Relaxed structures from a DFT study of CH3 on S's site in free-standing monolayer 2H-MoS2

They can include metastable forms and reference structures, such as a clean host or a free molecule. Learned potentials proposed many of the starting structures, and made any amorphous part.

A slab (CH3Mo36S71, charge -1), relaxed in r2SCAN+rVV10:
111
Lattice="19.0338 0 0 -9.5169 16.4837 0 0 0 19" pbc="T T F"
S 15.811 1.814 7.333
S 6.342 1.824 7.424
S 9.511 1.827 7.404
S 12.67 1.826 7.384
S -1.585 4.617 7.358
S 4.746 4.574 7.439
S 7.922 4.581 7.418
S 11.091 4.583 7.399
S 14.262 4.588 7.38
S -3.175 7.344 7.395
S 0.009 7.312 7.423
S 3.167 7.303 7.444
S 6.339 7.328 7.432
S 9.51 7.337 7.42
S 12.682 7.341 7.406
S -4.762 10.085 7.42
S -1.583 10.073 7.416
S 1.59 10.063 7.427
S 4.762 10.072 7.433
S 7.934 10.087 7.437
S 11.099 10.091 7.433
S -6.351 12.837 7.446
S -3.175 12.821 7.426
S 0.001 12.813 7.416
S 3.177 12.813 7.42
S 6.368 12.839 7.442
S -4.768 15.567 7.444
S -1.59 15.561 7.416
S 1.582 15.557 7.402
S 4.762 15.558 7.402
S 0.031 1.824 7.472
S 3.152 1.825 7.488
S 1.584 4.518 7.484
S 9.525 12.843 7.458
S -7.967 15.608 7.513
S 7.994 15.603 7.479
Mo 17.382 2.745 8.813
Mo 12.684 -0.001 8.949
Mo 14.263 2.744 8.925
Mo 12.683 5.498 8.947
Mo 15.854 5.502 8.929
Mo 15.845 0.027 8.95
Mo 4.78 2.744 8.996
Mo 7.937 2.743 8.969
Mo 11.101 2.746 8.952
Mo -0.017 5.482 8.978
Mo 3.171 5.476 9.009
Mo 6.343 5.493 8.984
Mo 9.515 5.496 8.966
Mo -4.758 8.245 8.963
Mo -1.587 8.238 8.966
Mo 1.581 8.235 8.987
Mo 4.755 8.239 8.989
Mo 7.929 8.246 8.984
Mo 11.102 8.247 8.974
Mo -6.34 10.994 8.989
Mo -3.169 10.987 8.976
Mo 0.002 10.985 8.975
Mo 3.172 10.987 8.982
Mo 6.345 10.997 8.99
Mo 9.518 10.999 8.999
Mo -7.923 13.734 9.024
Mo -4.75 13.734 8.996
Mo -1.581 13.731 8.974
Mo 1.587 13.733 8.968
Mo 4.756 13.742 8.976
Mo 7.946 13.75 9.015
Mo -6.321 16.478 9.031
Mo -3.163 16.476 8.984
Mo 0.003 16.48 8.962
Mo 0.02 0.091 9.107
Mo 1.582 2.673 9.096
S 6.375 1.825 10.539
S 9.529 1.828 10.517
S 12.696 1.833 10.501
S 15.898 1.859 10.481
S -1.609 4.515 10.469
S 7.94 4.575 10.527
S 11.109 4.576 10.509
S 14.276 4.573 10.482
S -3.173 7.311 10.511
S -0.015 7.313 10.531
S 3.166 7.323 10.548
S 6.346 7.325 10.54
S 9.52 7.323 10.529
S 12.693 7.319 10.516
S -4.75 10.064 10.531
S -1.584 10.064 10.528
S 1.583 10.071 10.538
S 4.756 10.075 10.541
S 7.928 10.074 10.545
S 11.108 10.069 10.542
S -3.156 12.811 10.537
S 0.006 12.818 10.528
S 3.169 12.825 10.531
S 6.335 12.831 10.544
S -1.569 15.563 10.529
S 1.592 15.571 10.515
S 4.754 15.588 10.511
S 3.255 1.821 10.581
S 1.569 4.578 10.567
S 4.771 4.577 10.554
S -6.325 12.809 10.561
S 9.518 12.821 10.571
S -7.903 15.557 10.592
S -4.724 15.554 10.563
S 7.88 15.587 10.57
H -0.397 1.026 10.926
C 0.431 1.768 10.877
H -0.128 2.641 11.205
H 1.121 1.459 11.667

A slab (CH3Mo36S71, charge -1, net moment 2 μB), relaxed in HSE06:
111
Lattice="18.902 0 0 -9.451 16.3696 0 0 0 19" pbc="T T F"
S 9.444 1.815 7.441
S 12.59 1.814 7.427
S 15.726 1.812 7.398
S 7.87 4.544 7.445
S 11.023 4.546 7.433
S -1.563 4.583 7.421
S 14.178 4.55 7.431
S -3.145 7.288 7.437
S 6.295 7.271 7.445
S 9.45 7.274 7.436
S 12.604 7.278 7.434
S -4.72 10.007 7.44
S -1.572 10.004 7.447
S 1.572 9.999 7.45
S 4.719 9.999 7.441
S 7.873 10.001 7.433
S 11.031 10.004 7.434
S -6.287 12.73 7.437
S -3.148 12.734 7.447
S -0.003 12.73 7.446
S 3.143 12.727 7.438
S 6.291 12.723 7.427
S 9.455 12.731 7.431
S 7.857 15.44 7.398
S -7.839 15.453 7.421
S -1.58 15.459 7.45
S 1.567 15.456 7.438
S 4.719 15.456 7.431
S 0.021 1.831 7.519
S 3.114 1.834 7.518
S 6.29 1.817 7.459
S 1.571 4.507 7.518
S 4.716 4.542 7.464
S 0.007 7.267 7.463
S 3.143 7.267 7.459
S -4.729 15.47 7.463
Mo 17.276 2.752 8.919
Mo 9.446 16.313 8.919
Mo 3.158 0.001 9.026
Mo 4.733 2.731 9.02
Mo 7.878 2.726 8.994
Mo 11.024 2.726 8.981
Mo 14.168 2.722 8.968
Mo -3.15 5.469 8.976
Mo 0.004 5.462 9.026
Mo 3.157 5.462 9.02
Mo 6.302 5.457 8.998
Mo 9.452 5.456 8.984
Mo 12.6 5.457 8.977
Mo -4.724 8.188 8.985
Mo -1.575 8.189 8.997
Mo 1.574 8.19 9.006
Mo 4.725 8.187 8.994
Mo 7.876 8.185 8.984
Mo 11.027 8.185 8.98
Mo -6.297 10.912 8.985
Mo -3.148 10.914 8.992
Mo 0 10.914 8.996
Mo 3.148 10.913 8.991
Mo 6.298 10.912 8.981
Mo 9.451 10.911 8.977
Mo -7.865 13.635 8.976
Mo -4.722 13.639 8.997
Mo -1.574 13.64 8.996
Mo 1.573 13.64 8.989
Mo 4.721 13.637 8.979
Mo 7.866 13.636 8.968
Mo -3.146 16.366 9.006
Mo -0.001 16.367 8.991
Mo 3.145 16.367 8.979
Mo 6.299 16.368 8.972
Mo 1.563 2.721 9.131
S 9.457 1.818 10.536
S 12.603 1.817 10.525
S 15.759 1.817 10.514
S -1.591 4.528 10.526
S 7.884 4.549 10.538
S 11.03 4.546 10.527
S 14.177 4.543 10.516
S -3.155 7.275 10.536
S 6.306 7.281 10.538
S 9.454 7.277 10.529
S 12.601 7.273 10.527
S -4.726 10.003 10.535
S -1.577 10.007 10.543
S 1.576 10.012 10.546
S 4.728 10.009 10.536
S 7.878 10.007 10.527
S 11.025 10.004 10.527
S -6.303 12.728 10.536
S -3.148 12.729 10.543
S 0.003 12.733 10.542
S 3.152 12.735 10.534
S 6.3 12.734 10.525
S 9.448 12.734 10.516
S -7.901 15.455 10.525
S -1.567 15.456 10.546
S 1.579 15.46 10.534
S 4.727 15.461 10.521
S 7.879 15.467 10.514
S 3.201 1.81 10.587
S 6.317 1.816 10.554
S 1.594 4.595 10.587
S 4.74 4.555 10.561
S -0.005 7.289 10.558
S 3.156 7.291 10.554
S -4.716 15.449 10.558
H -0.589 1.481 10.942
C 0.355 2.023 11.005
H 1.013 1.392 11.6
H 0.139 2.908 11.602

A slab (CH3Mo36S71, charge -1), relaxed in HSE06:
111
Lattice="18.902 0 0 -9.451 16.3696 0 0 0 19" pbc="T T F"
S 15.694 1.794 7.345
S 6.298 1.813 7.436
S 9.443 1.815 7.415
S 12.579 1.813 7.395
S -1.572 4.592 7.368
S 7.866 4.55 7.43
S 11.013 4.552 7.41
S 14.162 4.557 7.39
S -3.153 7.295 7.406
S 0.009 7.263 7.436
S 6.295 7.278 7.444
S 9.444 7.287 7.431
S 12.594 7.291 7.417
S -4.73 10.017 7.431
S -1.572 10.004 7.428
S 1.579 9.994 7.44
S 4.729 10.003 7.446
S 7.878 10.018 7.449
S 11.021 10.022 7.444
S -3.153 12.733 7.437
S 0.001 12.724 7.428
S 3.155 12.724 7.433
S 1.569 15.45 7.414
S 4.726 15.45 7.414
S -1.579 15.454 7.427
S 0.032 1.806 7.487
S 3.13 1.813 7.499
S 1.574 4.486 7.497
S 4.713 4.543 7.452
S 3.145 7.254 7.457
S -6.309 12.749 7.458
S 6.324 12.751 7.455
S 9.457 12.756 7.47
S -7.909 15.499 7.523
S -4.733 15.459 7.454
S 7.94 15.498 7.498
Mo 17.258 2.73 8.813
Mo 14.16 2.726 8.927
Mo 12.594 5.461 8.949
Mo 15.743 5.466 8.931
Mo 12.594 -0.001 8.953
Mo 15.731 0.023 8.956
Mo 4.746 2.726 9
Mo 7.882 2.725 8.973
Mo 11.022 2.727 8.954
Mo -0.013 5.446 8.983
Mo 3.149 5.44 9.013
Mo 6.299 5.456 8.988
Mo 9.448 5.459 8.969
Mo -4.726 8.189 8.966
Mo -1.576 8.183 8.969
Mo 1.571 8.179 8.991
Mo 4.723 8.183 8.994
Mo 7.874 8.19 8.987
Mo 11.024 8.191 8.977
Mo -6.297 10.917 8.991
Mo -3.147 10.911 8.979
Mo 0.001 10.91 8.979
Mo 3.15 10.911 8.987
Mo 6.301 10.921 8.995
Mo 9.452 10.924 9.003
Mo -7.87 13.642 9.028
Mo -4.716 13.639 8.999
Mo -1.57 13.637 8.977
Mo 1.575 13.638 8.972
Mo 4.722 13.647 8.98
Mo 7.889 13.655 9.02
Mo -6.274 16.363 9.033
Mo -3.14 16.363 8.987
Mo 0.002 16.366 8.965
Mo 0.032 0.079 9.114
Mo 1.576 2.657 9.098
S 6.33 1.814 10.534
S 9.462 1.817 10.511
S 12.606 1.822 10.495
S 15.781 1.85 10.474
S -1.601 4.484 10.464
S 4.738 4.546 10.55
S 7.885 4.545 10.522
S 11.032 4.545 10.504
S 14.176 4.543 10.476
S -3.153 7.26 10.506
S -0.015 7.265 10.527
S 3.145 7.274 10.544
S 6.303 7.275 10.536
S 9.455 7.273 10.524
S 12.604 7.269 10.51
S -4.718 9.995 10.526
S -1.574 9.995 10.523
S 1.571 10.002 10.533
S 4.723 10.006 10.538
S 7.873 10.005 10.541
S 11.031 9.999 10.536
S -3.135 12.723 10.532
S 0.005 12.73 10.524
S 3.147 12.737 10.527
S 6.291 12.742 10.541
S -1.558 15.456 10.524
S 1.579 15.463 10.511
S 4.717 15.479 10.508
S 3.232 1.808 10.576
S 1.557 4.549 10.562
S -6.281 12.721 10.554
S 9.451 12.732 10.568
S -7.838 15.446 10.591
S -4.689 15.446 10.558
S 7.823 15.479 10.564
H -0.413 1.023 10.901
C 0.436 1.746 10.867
H -0.112 2.618 11.211
H 1.115 1.412 11.655

A slab (CH3Mo36S71, charge -1), relaxed in HSE06:
111
Lattice="18.902 0 0 -9.451 16.3696 0 0 0 19" pbc="T T F"
S 6.29 1.817 7.449
S 9.444 1.815 7.431
S 12.589 1.814 7.416
S 15.725 1.813 7.384
S 7.87 4.544 7.434
S 11.023 4.545 7.422
S 14.178 4.55 7.419
S -1.559 4.582 7.41
S -3.144 7.287 7.426
S 3.144 7.267 7.449
S 6.295 7.271 7.434
S 9.45 7.274 7.425
S 12.605 7.278 7.422
S -4.719 10.007 7.428
S -1.571 10.003 7.436
S 1.572 9.999 7.439
S 4.719 9.999 7.43
S 7.873 10.001 7.422
S 11.031 10.004 7.422
S -6.287 12.731 7.426
S -3.148 12.735 7.437
S -0.004 12.729 7.435
S 3.142 12.727 7.427
S 6.291 12.723 7.416
S 9.454 12.731 7.419
S 7.858 15.439 7.384
S -7.838 15.456 7.41
S -1.581 15.459 7.439
S 1.567 15.455 7.427
S 4.719 15.456 7.421
S 0.024 1.832 7.51
S 3.113 1.835 7.51
S 1.571 4.506 7.511
S 4.717 4.542 7.454
S 0.008 7.266 7.454
S -4.73 15.471 7.454
Mo 17.273 2.745 8.906
Mo 9.438 16.314 8.907
Mo 3.157 0.003 9.017
Mo 15.752 0 8.96
Mo 4.734 2.731 9.011
Mo 7.878 2.726 8.984
Mo 11.024 2.726 8.97
Mo 14.168 2.721 8.957
Mo -3.15 5.467 8.963
Mo 0.006 5.461 9.017
Mo 3.158 5.462 9.011
Mo 6.303 5.457 8.987
Mo 9.452 5.456 8.973
Mo 12.601 5.457 8.965
Mo -4.723 8.187 8.973
Mo -1.575 8.188 8.986
Mo 1.574 8.189 8.996
Mo 4.725 8.187 8.984
Mo 7.876 8.185 8.973
Mo 11.028 8.185 8.969
Mo -6.297 10.913 8.973
Mo -3.148 10.914 8.981
Mo 0 10.914 8.985
Mo 3.148 10.913 8.98
Mo 6.298 10.912 8.97
Mo 9.451 10.912 8.965
Mo -7.866 13.636 8.964
Mo -4.722 13.639 8.986
Mo -1.574 13.64 8.985
Mo 1.573 13.64 8.978
Mo 4.721 13.637 8.967
Mo 7.865 13.637 8.957
Mo -3.146 16.366 8.996
Mo -0.001 16.367 8.98
Mo 3.144 16.367 8.968
Mo 1.564 2.721 9.126
S 6.318 1.816 10.544
S 9.458 1.818 10.525
S 12.603 1.817 10.514
S 15.76 1.813 10.504
S -1.592 4.523 10.511
S 7.885 4.549 10.528
S 11.031 4.547 10.516
S 14.178 4.542 10.504
S -3.155 7.273 10.524
S -0.005 7.289 10.548
S 3.157 7.292 10.544
S 6.307 7.282 10.527
S 9.454 7.277 10.518
S 12.602 7.273 10.515
S -4.727 10.003 10.523
S -1.577 10.006 10.532
S 1.576 10.012 10.536
S 4.728 10.009 10.525
S 7.878 10.007 10.516
S 11.025 10.004 10.515
S -6.305 12.729 10.524
S -3.148 12.728 10.532
S 0.003 12.733 10.531
S 3.152 12.735 10.523
S 6.3 12.734 10.514
S 9.448 12.735 10.504
S -4.716 15.448 10.548
S -7.905 15.458 10.511
S -1.567 15.456 10.536
S 1.579 15.46 10.524
S 4.727 15.461 10.508
S 7.876 15.469 10.504
S 3.205 1.811 10.579
S 1.595 4.597 10.579
S 4.742 4.556 10.552
H -0.568 1.486 10.952
C 0.371 2.033 11.019
H 1.033 1.407 11.616
H 0.152 2.92 11.612

A slab (CH3Mo36S71, charge -2, net moment 1 μB), relaxed in r2SCAN+rVV10:
111
Lattice="19.0338 0 0 -9.5169 16.4837 0 0 0 19" pbc="T T F"
S 6.327 1.831 7.248
S 9.51 1.829 7.223
S 12.684 1.828 7.202
S 15.847 1.83 7.153
S -1.57 4.609 7.186
S 7.919 4.573 7.236
S 11.097 4.574 7.214
S 14.276 4.576 7.199
S -3.167 7.338 7.201
S 0.011 7.319 7.232
S 3.164 7.311 7.247
S 6.334 7.317 7.236
S 9.511 7.321 7.219
S 12.69 7.325 7.207
S -4.753 10.075 7.206
S -1.579 10.076 7.213
S 1.587 10.07 7.224
S 4.754 10.068 7.223
S 7.925 10.069 7.213
S 11.104 10.072 7.206
S -6.33 12.817 7.2
S -3.166 12.823 7.213
S 0 12.82 7.215
S 3.166 12.815 7.21
S 6.34 12.816 7.201
S 9.516 12.82 7.198
S -7.895 15.565 7.185
S -4.758 15.579 7.233
S -1.589 15.569 7.225
S 1.578 15.564 7.21
S 4.748 15.561 7.189
S 7.923 15.554 7.153
S 0.053 1.861 7.265
S 3.118 1.852 7.326
S 1.578 4.52 7.325
S 4.742 4.568 7.261
Mo 15.865 0 8.725
Mo 14.283 2.735 8.745
Mo 17.423 2.747 8.673
Mo -3.173 5.502 8.744
Mo -7.923 13.729 8.743
Mo 7.926 13.748 8.744
Mo 9.505 16.46 8.672
Mo 4.766 2.749 8.826
Mo 7.933 2.74 8.79
Mo 11.107 2.741 8.768
Mo -0.014 5.505 8.802
Mo 3.179 5.5 8.824
Mo 6.341 5.491 8.799
Mo 9.517 5.491 8.776
Mo 12.692 5.49 8.758
Mo -4.755 8.244 8.76
Mo -1.584 8.249 8.77
Mo 4.754 8.247 8.789
Mo 7.929 8.242 8.776
Mo 11.104 8.241 8.764
Mo 1.581 8.251 8.79
Mo -6.34 10.989 8.759
Mo -3.168 10.99 8.765
Mo 0.001 10.993 8.773
Mo 3.17 10.993 8.775
Mo 6.343 10.994 8.768
Mo 9.515 10.991 8.757
Mo -4.75 13.732 8.77
Mo -1.582 13.733 8.774
Mo 1.586 13.735 8.767
Mo 4.755 13.737 8.755
Mo -6.342 16.465 8.803
Mo -3.166 16.473 8.791
Mo 0.003 16.478 8.775
Mo 3.172 16.478 8.755
Mo 1.532 2.716 8.985
S 9.531 1.825 10.333
S 12.71 1.824 10.313
S 15.924 1.816 10.291
S -1.607 4.545 10.295
S 7.94 4.576 10.342
S 11.115 4.575 10.322
S 14.286 4.567 10.299
S -3.173 7.322 10.315
S -0.015 7.343 10.344
S 6.348 7.335 10.341
S 9.523 7.328 10.326
S 12.694 7.322 10.314
S -4.758 10.072 10.316
S -1.589 10.077 10.325
S 1.584 10.087 10.336
S 4.761 10.087 10.332
S 7.934 10.084 10.321
S 11.103 10.078 10.314
S -6.347 12.819 10.315
S -3.169 12.815 10.325
S 0.004 12.822 10.328
S 3.177 12.829 10.322
S 6.35 12.841 10.313
S 9.514 12.834 10.298
S -4.751 15.545 10.344
S -7.97 15.563 10.294
S -1.575 15.557 10.337
S 1.597 15.566 10.323
S 4.774 15.575 10.296
S 7.952 15.629 10.291
S 3.224 1.792 10.395
S 6.364 1.817 10.357
S 1.579 4.645 10.392
S 4.765 4.582 10.374
S 3.17 7.349 10.356
C 0.556 2.149 11.057
H 0.482 1.075 11.198
H -0.447 2.548 11.174
H 1.191 2.559 11.847

A slab (CH3Mo36S71, charge -2, net moment 3 μB), relaxed in r2SCAN+rVV10:
111
Lattice="19.0338 0 0 -9.5169 16.4837 0 0 0 19" pbc="T T F"
S 9.52 1.834 7.438
S 12.689 1.834 7.422
S 15.852 1.836 7.392
S -1.569 4.616 7.413
S 7.932 4.58 7.443
S 11.11 4.581 7.43
S 14.287 4.588 7.426
S -3.158 7.341 7.433
S 6.348 7.324 7.443
S 9.525 7.329 7.433
S 12.701 7.334 7.43
S -4.743 10.08 7.436
S -1.574 10.078 7.443
S 1.593 10.072 7.446
S 4.763 10.074 7.438
S 7.937 10.076 7.43
S 11.117 10.077 7.43
S -6.323 12.823 7.432
S -3.161 12.827 7.443
S 0.008 12.824 7.442
S 3.176 12.822 7.434
S 6.348 12.818 7.421
S 9.531 12.824 7.425
S -7.888 15.562 7.411
S -1.583 15.573 7.446
S 1.59 15.569 7.434
S 4.768 15.572 7.426
S 7.93 15.556 7.391
S 0.028 1.847 7.512
S 6.34 1.834 7.455
S 3.141 1.851 7.513
S 1.588 4.54 7.513
S 4.757 4.576 7.46
S 0.017 7.322 7.457
S 3.174 7.32 7.455
S -4.752 15.583 7.457
Mo 17.416 2.782 8.92
Mo 9.532 16.436 8.918
Mo 3.181 -0.001 9.023
Mo 6.356 0.002 9.007
Mo 9.527 0.003 8.993
Mo 12.697 0.006 8.98
Mo 15.879 0.009 8.969
Mo 7.94 2.749 8.997
Mo 11.114 2.749 8.983
Mo 14.28 2.746 8.969
Mo 4.771 2.754 9.023
Mo -3.161 5.509 8.979
Mo 0.005 5.5 9.023
Mo 3.186 5.501 9.022
Mo 6.352 5.498 9.001
Mo 9.527 5.498 8.987
Mo 12.699 5.499 8.98
Mo -4.747 8.248 8.987
Mo -1.576 8.248 8.998
Mo 1.595 8.249 9.007
Mo 4.765 8.248 8.997
Mo 7.94 8.247 8.987
Mo 11.114 8.247 8.983
Mo -6.332 10.994 8.987
Mo -3.161 10.994 8.994
Mo 0.01 10.995 8.997
Mo 3.181 10.995 8.992
Mo 6.353 10.996 8.983
Mo 9.527 10.993 8.979
Mo -7.911 13.736 8.977
Mo -4.747 13.74 8.998
Mo -1.575 13.741 8.997
Mo 1.596 13.741 8.99
Mo 4.769 13.739 8.979
Mo 7.933 13.739 8.968
Mo 1.567 2.735 9.131
S 9.534 1.836 10.544
S 12.704 1.836 10.533
S 15.887 1.837 10.52
S -1.591 4.564 10.538
S 7.946 4.584 10.547
S 11.117 4.581 10.536
S 14.286 4.578 10.525
S -3.166 7.328 10.544
S 6.358 7.335 10.547
S 9.529 7.332 10.537
S 12.698 7.329 10.536
S -4.749 10.077 10.543
S -1.579 10.081 10.55
S 4.772 10.085 10.543
S 7.941 10.083 10.535
S 11.111 10.078 10.535
S -6.339 12.822 10.543
S -3.161 12.822 10.55
S 0.014 12.828 10.548
S 3.186 12.831 10.541
S 6.357 12.83 10.532
S 9.523 12.829 10.523
S -7.945 15.566 10.535
S 1.603 15.573 10.541
S 4.778 15.578 10.524
S 7.951 15.587 10.52
S 3.223 1.824 10.594
S 6.367 1.832 10.562
S 1.608 4.626 10.593
S 4.779 4.59 10.571
S 0.004 7.341 10.564
S 3.185 7.344 10.561
S 1.597 10.084 10.553
S -4.743 15.562 10.563
S -1.57 15.57 10.553
H -0.612 1.502 10.944
C 0.342 2.026 11.005
H 0.995 1.375 11.586
H 0.152 2.914 11.609

A slab (CH3Mo36S71, charge -2, net moment 1 μB), relaxed in HSE06:
111
Lattice="18.902 0 0 -9.451 16.3696 0 0 0 19" pbc="T T F"
S 9.436 1.811 7.231
S 12.585 1.809 7.209
S 15.72 1.807 7.159
S 7.857 4.538 7.243
S 11.012 4.538 7.221
S 14.169 4.54 7.207
S -1.562 4.574 7.197
S -3.152 7.283 7.209
S 0.003 7.262 7.244
S 6.284 7.263 7.244
S 9.438 7.267 7.226
S 12.594 7.271 7.215
S -4.728 10.001 7.216
S -1.577 10.001 7.223
S 1.566 9.993 7.234
S 4.712 9.993 7.232
S 7.862 9.996 7.222
S 11.019 10 7.216
S -6.294 12.726 7.211
S -3.153 12.73 7.224
S -0.011 12.725 7.225
S 3.133 12.719 7.219
S 6.287 12.723 7.211
S 9.442 12.729 7.209
S 1.556 15.45 7.219
S 4.699 15.444 7.196
S 7.853 15.44 7.162
S -7.845 15.458 7.2
S -4.734 15.467 7.245
S -1.588 15.455 7.234
S 0.05 1.846 7.279
S 3.092 1.836 7.337
S 6.278 1.814 7.257
S 1.561 4.486 7.336
S 4.704 4.534 7.269
S 3.135 7.255 7.258
Mo 14.172 2.711 8.744
Mo 17.285 2.713 8.669
Mo 15.742 5.46 8.743
Mo 7.86 13.647 8.747
Mo 11.026 13.63 8.746
Mo 9.42 16.342 8.676
Mo 6.282 16.36 8.725
Mo 4.73 2.726 8.826
Mo 7.872 2.718 8.789
Mo 11.021 2.718 8.768
Mo 9.445 5.45 8.776
Mo 12.595 5.448 8.757
Mo -0.016 5.463 8.808
Mo 3.151 5.458 8.826
Mo 6.292 5.451 8.799
Mo -1.582 8.187 8.772
Mo 1.563 8.188 8.793
Mo 4.715 8.185 8.79
Mo 7.868 8.182 8.776
Mo 11.02 8.181 8.764
Mo 14.172 8.182 8.76
Mo -3.155 10.909 8.768
Mo -0.008 10.911 8.776
Mo 3.139 10.91 8.777
Mo 6.29 10.913 8.769
Mo 9.441 10.911 8.759
Mo 12.598 10.909 8.761
Mo -4.726 13.632 8.773
Mo -1.58 13.633 8.776
Mo 1.564 13.634 8.769
Mo 4.71 13.634 8.756
Mo -6.3 16.352 8.81
Mo -3.152 16.356 8.794
Mo -0.007 16.36 8.776
Mo 3.137 16.358 8.755
Mo 1.536 2.703 8.986
S 6.315 1.802 10.349
S 9.457 1.808 10.325
S 12.611 1.807 10.305
S 15.798 1.794 10.285
S -1.608 4.502 10.283
S 7.88 4.541 10.333
S 11.03 4.539 10.313
S 14.179 4.531 10.29
S -3.16 7.265 10.308
S -0.023 7.288 10.339
S 3.143 7.294 10.349
S 6.299 7.28 10.334
S 9.45 7.274 10.317
S 12.599 7.267 10.306
S -4.734 9.997 10.31
S -1.587 10.002 10.32
S 1.564 10.011 10.331
S 4.72 10.013 10.325
S 7.871 10.01 10.314
S 11.018 10.004 10.306
S -6.313 12.726 10.309
S -3.156 12.72 10.32
S -0.005 12.728 10.322
S 3.145 12.734 10.316
S 6.296 12.746 10.306
S 9.44 12.741 10.292
S -4.723 15.432 10.341
S -1.572 15.445 10.331
S -7.927 15.452 10.287
S 1.575 15.453 10.315
S 4.725 15.46 10.29
S 7.876 15.513 10.287
S 3.205 1.777 10.39
S 4.73 4.548 10.366
S 1.565 4.612 10.389
C 0.571 2.142 11.05
H 0.459 1.071 11.188
H -0.416 2.572 11.178
H 1.221 2.523 11.841

A slab (CH3Mo36S71, net moment 1 μB), relaxed in r2SCAN+rVV10:
111
Lattice="19.0338 0 0 -9.5169 16.4837 0 0 0 19" pbc="T T F"
S -0.002 1.831 6.339
S 3.191 1.826 6.447
S -1.588 4.609 6.444
S 1.59 4.599 6.447
S -7.907 15.553 6.444
S 6.352 1.83 6.497
S 9.513 1.831 6.512
S 12.68 1.831 6.502
S 15.844 1.819 6.46
S 4.761 4.581 6.493
S 7.931 4.58 6.512
S 11.1 4.578 6.513
S 14.267 4.58 6.491
S -3.175 7.332 6.499
S 0 7.345 6.484
S 3.174 7.334 6.498
S 6.345 7.327 6.512
S 9.514 7.325 6.516
S 12.686 7.328 6.511
S -4.76 10.073 6.51
S -1.587 10.081 6.505
S 1.586 10.078 6.507
S 4.756 10.072 6.512
S 7.927 10.072 6.513
S 11.103 10.07 6.511
S -6.341 12.816 6.499
S -3.167 12.817 6.505
S -0.002 12.82 6.51
S 3.165 12.817 6.51
S 6.339 12.814 6.502
S 9.513 12.814 6.492
S -4.743 15.559 6.484
S -1.582 15.567 6.507
S 1.578 15.565 6.51
S 4.734 15.554 6.49
S 7.911 15.56 6.461
Mo 0.02 0.042 7.957
Mo 3.171 0.007 8.013
Mo -1.541 2.746 7.956
Mo 1.536 2.719 7.954
Mo 4.747 2.74 8.034
Mo 14.291 2.742 8.038
Mo 0.005 5.491 8.013
Mo 3.16 5.489 8.034
Mo 15.866 5.481 8.033
Mo 11.093 13.748 8.033
Mo 7.933 13.754 8.038
Mo 6.329 16.475 8.023
Mo 6.34 -0.001 8.053
Mo 9.515 -0.001 8.067
Mo 12.686 0.001 8.057
Mo 7.925 2.748 8.065
Mo 11.101 2.744 8.066
Mo 6.337 5.491 8.061
Mo 9.516 5.492 8.07
Mo 12.692 5.495 8.061
Mo -4.756 8.239 8.063
Mo -1.585 8.245 8.052
Mo 1.582 8.24 8.053
Mo 4.755 8.238 8.065
Mo 7.928 8.243 8.07
Mo 11.1 8.241 8.069
Mo -6.346 10.994 8.063
Mo -3.174 10.989 8.064
Mo 0 10.988 8.065
Mo 3.17 10.99 8.067
Mo 6.34 10.99 8.066
Mo 9.518 10.993 8.061
Mo -4.756 13.737 8.052
Mo -1.588 13.738 8.065
Mo 1.581 13.734 8.067
Mo 4.757 13.734 8.057
C -0.005 1.829 9.086
S 3.102 1.836 9.559
S 6.321 1.831 9.608
S 9.512 1.831 9.622
S 12.708 1.833 9.609
S 15.931 1.834 9.555
S -1.553 4.527 9.559
S 1.554 4.517 9.559
S 4.734 4.565 9.597
S 7.921 4.577 9.622
S 11.109 4.576 9.621
S 14.294 4.568 9.599
S -3.161 7.307 9.603
S -0.001 7.305 9.595
S 3.159 7.307 9.608
S 6.338 7.32 9.622
S 9.514 7.325 9.626
S 12.694 7.323 9.62
S -4.76 10.073 9.619
S -1.587 10.068 9.617
S 1.584 10.065 9.618
S 4.755 10.071 9.622
S 7.93 10.081 9.621
S 11.102 10.08 9.62
S -6.356 12.841 9.603
S -3.178 12.824 9.617
S -0.004 12.819 9.622
S 3.173 12.822 9.62
S 6.355 12.837 9.609
S 9.516 12.843 9.599
S -7.96 15.624 9.559
S -4.778 15.579 9.595
S -1.595 15.571 9.618
S 1.587 15.569 9.62
S 4.765 15.572 9.602
S 7.967 15.628 9.555
H -0.043 1.809 10.175
H 1.377 2.326 12.215
H 0.782 2.335 12.661
